Relaxed structures: Fe(110) on NaCl(001) (rock salt structure)

The metal film is strained to fit the substrate, and the learned potential PET-MAD placed it. DFT then relaxed the substrate's upper half and the film's two nearest planes, with the rest of the film rigid.

The substrate's slab alone (9 Cl and 9 Na atoms), relaxed in r2SCAN+rVV10:
18
Lattice="3.9366 3.9366 0 -7.8732 3.9366 0 0 0 24.9266" pbc="T T F"
Cl 0.001 0 5.5
Cl -3.935 3.937 5.5
Cl 0.001 3.937 5.5
Na -1.966 1.969 5.595
Na -5.903 5.905 5.595
Na -1.966 5.905 5.595
Na 0 0 8.342
Cl -1.968 1.968 8.342
Cl 1.968 1.968 8.342
Na -3.937 3.937 8.342
Na 0 3.937 8.342
Cl -1.968 5.905 8.342
Na -1.956 1.976 11.089
Na -5.893 5.913 11.089
Na -1.956 5.913 11.089
Cl -7.863 3.943 11.181
Cl -3.926 3.943 11.181
Cl 0.01 3.943 11.181

The strained film alone (32 Fe atoms), relaxed in r2SCAN+rVV10:
32
Lattice="3.9366 3.9366 0 -7.8732 3.9366 0 0 0 24.9266" pbc="T T F"
Fe 0.105 1.597 13.445
Fe -2.356 2.09 13.445
Fe -4.816 2.582 13.445
Fe 2.073 3.566 13.445
Fe -0.387 4.058 13.445
Fe -2.848 4.55 13.445
Fe -5.308 5.042 13.445
Fe -3.34 7.01 13.445
Fe -0.881 0.615 15.452
Fe 1.087 2.583 15.452
Fe -1.374 3.075 15.452
Fe -3.834 3.568 15.452
Fe -6.294 4.06 15.452
Fe 0.595 5.044 15.452
Fe -1.866 5.536 15.452
Fe -4.326 6.028 15.452
Fe 0.117 1.585 17.483
Fe -2.343 2.077 17.483
Fe -4.804 2.569 17.483
Fe 2.085 3.553 17.483
Fe -0.375 4.045 17.483
Fe -2.835 4.537 17.483
Fe -5.296 5.029 17.483
Fe -3.327 6.998 17.483
Fe -0.867 0.601 19.502
Fe 1.101 2.569 19.502
Fe -1.359 3.061 19.502
Fe -3.82 3.553 19.502
Fe -6.28 4.045 19.502
Fe 0.609 5.029 19.502
Fe -1.851 5.521 19.502
Fe -4.312 6.013 19.502
